Relaxed structures: Pbcn Mo2C(111) on Pbcn W2C(111)

1 cell of Mo2C(111) on 1 of W2C(111), with [10-1] along [10-1]; the film is strained by +0.1% and −0.3% in the plane and +0.2% along its normal. The learned potential PET-MAD placed the film on the substrate, for up to three pairs of terminations. DFT then relaxed up to 6 Å on each side of the interface, with the rest of the substrate held and the rest of the film rigid, and the same atoms of each slab alone.

The slab of Pbcn W2C(111) alone (16 C and 32 W atoms), relaxed in r2SCAN+rVV10:
48
Lattice="7.0081 0 0 -3.1585 6.9942 0 0 0 25.6" pbc="T T F"
C 1.949 1.044 7.24
W 1.748 3.14 7.311
C 0.426 4.691 7.387
W 4.013 1.179 7.512
W -0.048 0.94 7.895
C 3.947 5.856 8.046
W -0.972 6.046 8.041
C 5.487 2.454 8.06
W 1.878 5.849 8.402
W 4.026 3.86 8.634
W -0.132 3.543 9.147
W 2.16 1.665 9.457
W 5.043 1.383 10.014
W 4.084 6.45 10.241
C 3.601 2.844 10.448
C 2.002 6.293 10.445
W -0.094 6.162 10.649
W 2.175 4.263 11.013
C 1.661 0.636 11.242
C 0.086 4.136 11.206
W 5.009 4.026 11.447
W 0.198 2.099 11.695
W 3.115 1.776 12.233
W 2.117 6.916 12.47
W -1.989 6.613 13.008
W 0.212 4.672 13.234
C -0.274 1.068 13.489
C -1.881 4.541 13.462
W 3.038 4.406 13.639
W 5.332 2.532 14.069
C 1.629 5.891 14.226
C 3.232 2.401 14.276
W 1.127 2.249 14.535
W 3.322 0.324 14.726
W 3.085 6.989 15.267
W -1.769 5.151 15.475
W 1.147 4.837 16.003
W 3.423 2.878 16.315
C -0.32 6.299 16.488
C 1.326 2.787 16.635
W -0.807 2.63 16.733
W 1.378 0.744 16.987
W 4.349 0.511 17.297
C 6.377 0.667 17.521
C 4.763 3.992 17.498
W 3.362 5.53 17.578
W -0.739 5.184 18.078
W 1.473 3.903 18.366

The slab of Pbcn W2C(111) alone (16 C and 32 W atoms), relaxed in r2SCAN+rVV10:
48
Lattice="7.0081 0 0 -3.1585 6.9942 0 0 0 25.6" pbc="T T F"
W 2.164 1.686 7.143
W 4.957 1.338 7.654
C 3.628 2.968 7.691
C 2.015 6.231 7.673
W 4.041 6.448 7.874
W -0.004 6.199 8.249
W 2.134 4.277 8.444
C 0.04 4.157 8.477
C 1.646 0.659 8.748
W 4.998 4.066 8.817
W 0.145 2.177 9.037
W 3.134 1.812 9.698
W 2.156 6.933 9.893
W -1.972 6.616 10.471
W 0.239 4.709 10.68
C -0.252 1.104 10.883
C -1.85 4.551 10.876
W 3.066 4.438 11.088
W 5.336 2.534 11.448
C 3.243 2.419 11.701
C 1.658 5.897 11.68
W 1.146 2.286 11.893
W 3.36 0.355 12.152
W 6.273 0.038 12.684
W -1.733 5.177 12.921
W 1.186 4.879 13.44
W 3.408 2.953 13.699
C 1.304 2.817 13.908
C -0.266 6.329 13.916
W -0.784 2.688 14.102
W 1.489 0.808 14.5
C 6.406 0.682 14.714
C 4.814 4.123 14.731
W 4.312 0.525 14.943
W 3.376 5.606 15.163
W -0.732 5.291 15.709
W 1.381 3.439 15.931
W 4.366 3.133 16.565
W -0.481 1.217 16.742
C 2.856 4.606 16.897
W 2.393 0.97 17.114
C 4.485 1.122 17.117
W 1.386 6.069 17.387
W 4.33 5.827 17.727
W -0.472 3.916 17.934
C 0.886 2.278 17.957
C -0.642 6.029 17.963
W 2.345 3.559 18.463
